Relaxed structures: Pm-3m HoTl(100) on Amm2 BaTiO3(100)

5 cells of HoTl(100) on 4 of BaTiO3(100), with [02-1] along [011]; the film is strained by −3.7% and −3.9% in the plane and +8.1% along its normal. The learned potential PET-MAD placed the film on the substrate, for up to three pairs of terminations. DFT then relaxed up to 6 Å on each side of the interface, with the rest of the substrate held and the rest of the film rigid, and the same atoms of each slab alone.

The interface (20 Ba, 20 Ho, 60 O, 20 Ti and 20 Tl atoms), relaxed in r2SCAN+rVV10:
140
Lattice="8.0268 0 0 0.0211 8.0268 0 0 0 48" pbc="T T F"
O 2.067 2.065 6.928
O 6.081 2.065 6.928
O 2.078 6.078 6.928
O 6.091 6.078 6.928
Ba 0.015 4.011 6.975
Ba 4.028 4.011 6.975
Ba 0.026 8.024 6.975
Ba 4.039 8.024 6.975
O 2.048 0.068 8.834
O 6.061 0.068 8.834
O 0.071 2.046 8.834
Ti 1.984 1.973 8.82
O 4.084 2.046 8.834
Ti 5.997 1.973 8.82
O 2.058 4.082 8.834
O 6.072 4.082 8.834
Ti 1.995 5.986 8.82
Ti 6.008 5.986 8.82
O 0.081 6.06 8.834
O 4.095 6.06 8.834
Ba 0.006 0.003 10.871
Ba 4.019 0.003 10.871
O 2.067 2.062 10.862
O 6.08 2.062 10.862
Ba 0.017 4.017 10.871
Ba 4.03 4.017 10.871
O 2.077 6.075 10.862
O 6.09 6.075 10.862
O 2.055 0.081 12.832
O 6.069 0.081 12.832
Ti 1.97 1.965 12.832
Ti 5.984 1.965 12.832
O 0.087 2.055 12.832
O 4.1 2.055 12.832
O 2.066 4.095 12.832
O 6.08 4.095 12.832
Ti 1.981 5.979 12.832
Ti 5.994 5.979 12.832
O 0.097 6.069 12.832
O 4.111 6.069 12.832
Ba 0.005 0.005 14.818
Ba 4.019 0.005 14.818
O 2.067 2.062 14.818
O 6.08 2.062 14.818
Ba 0.016 4.019 14.818
Ba 4.029 4.019 14.818
O 2.078 6.075 14.818
O 6.091 6.075 14.818
O 2.055 0.081 16.804
O 6.069 0.081 16.804
Ti 1.97 1.965 16.804
Ti 5.984 1.965 16.804
O 0.087 2.055 16.804
O 4.1 2.055 16.804
O 2.066 4.095 16.804
O 6.08 4.095 16.804
Ti 1.981 5.979 16.804
Ti 5.994 5.979 16.804
O 0.097 6.069 16.804
O 4.111 6.069 16.804
Ba 0.005 0.005 18.79
Ba 4.019 0.005 18.79
O 2.067 2.062 18.79
O 6.08 2.062 18.79
Ba 0.016 4.019 18.79
Ba 4.029 4.019 18.79
O 2.078 6.075 18.79
O 6.091 6.075 18.79
Ti 2.016 2.038 20.744
Ti 6.034 2.019 20.735
Ti 2.066 6.032 20.719
Ti 6.048 5.99 20.718
O 2.048 0.041 20.816
O 6.046 0.062 20.831
O 0.049 2.052 20.785
O 4.063 2.06 20.829
O 2.053 4.061 20.839
O 6.064 4.08 20.781
O 0.065 6.048 20.829
O 4.06 6.043 20.791
Ba 0.044 0.017 22.619
Ba 4.012 0.008 22.684
Ba 0.062 4.055 22.734
O 6.105 2.162 22.787
Ba 4.008 4.006 22.787
O 6.015 5.984 22.805
O 1.971 2.058 22.866
O 2.139 6.063 22.94
Ti 5.891 1.824 24.627
O 6.172 0.008 24.72
O 4.008 1.877 24.745
Ti 6.163 6.04 24.654
Ti 1.859 2.12 24.786
O 0.066 6.148 24.8
Ti 2.082 6.126 24.818
O 1.889 0.098 25.106
O 7.89 2.045 25.131
O 2.027 4.084 25.132
O 4.097 6.395 25.199
O 5.921 4.278 25.383
Ho 7.962 7.889 26.256
Ho 3.646 0.601 26.537
Ho 6.938 3.048 26.946
Ho 4.803 5.569 27.13
Ho 1.969 4.061 27.333
Tl 5.919 0.233 28.708
Tl 1.11 1.572 28.799
Tl 4.354 3.054 28.845
Tl 7.532 5.368 28.801
Tl 2.392 6.723 28.771
Ho 6.753 2.63 30.802
Ho 5.035 5.763 30.777
Ho 3.495 0.916 30.873
Ho 1.897 4.158 30.896
Ho 0.218 7.429 30.961
Tl 5.873 0.165 32.859
Tl 1.061 1.77 32.859
Tl 4.276 3.375 32.859
Tl 7.491 4.981 32.859
Tl 2.679 6.586 32.859
Ho 3.467 0.967 34.875
Ho 6.682 2.573 34.875
Ho 1.87 4.178 34.875
Ho 5.085 5.783 34.875
Ho 0.273 7.389 34.875
Tl 5.877 0.17 36.937
Tl 1.065 1.776 36.937
Tl 4.28 3.381 36.937
Tl 7.495 4.987 36.937
Tl 2.683 6.592 36.937
Ho 3.47 0.967 38.947
Ho 6.685 2.572 38.947
Ho 1.873 4.178 38.947
Ho 5.088 5.783 38.947
Ho 0.276 7.388 38.947
Tl 5.877 0.161 40.837
Tl 1.065 1.766 40.837
Tl 4.28 3.371 40.837
Tl 7.495 4.977 40.837
Tl 2.683 6.582 40.837

The strained slab of Pm-3m HoTl(100) alone (20 Ho and 20 Tl atoms), relaxed in r2SCAN+rVV10:
40
Lattice="8.0268 0 0 0.0211 8.0268 0 0 0 28" pbc="T T F"
Ho 3.358 1.025 7.207
Ho 6.574 2.63 7.207
Ho 1.762 4.236 7.207
Ho 4.977 5.841 7.207
Ho 0.165 7.447 7.207
Tl 5.765 0.224 9.098
Tl 0.953 1.83 9.098
Tl 4.168 3.435 9.098
Tl 7.383 5.04 9.098
Tl 2.571 6.646 9.098
Ho 3.359 1.027 11.105
Ho 6.574 2.632 11.105
Ho 1.762 4.238 11.105
Ho 4.977 5.843 11.105
Ho 0.165 7.448 11.105
Tl 5.764 0.225 13.097
Tl 0.952 1.83 13.097
Tl 4.167 3.436 13.097
Tl 7.382 5.041 13.097
Tl 2.571 6.646 13.097
Ho 3.358 1.027 15.113
Ho 6.573 2.633 15.113
Ho 1.761 4.238 15.113
Ho 4.976 5.843 15.113
Ho 0.165 7.449 15.113
Tl 5.768 0.231 17.175
Tl 0.957 1.836 17.175
Tl 4.171 3.441 17.175
Tl 7.386 5.047 17.175
Tl 2.575 6.652 17.175
Ho 3.361 1.027 19.185
Ho 6.576 2.632 19.185
Ho 1.764 4.238 19.185
Ho 4.979 5.843 19.185
Ho 0.167 7.448 19.185
Tl 5.768 0.221 21.075
Tl 0.956 1.826 21.075
Tl 4.171 3.432 21.075
Tl 7.386 5.037 21.075
Tl 2.574 6.642 21.075
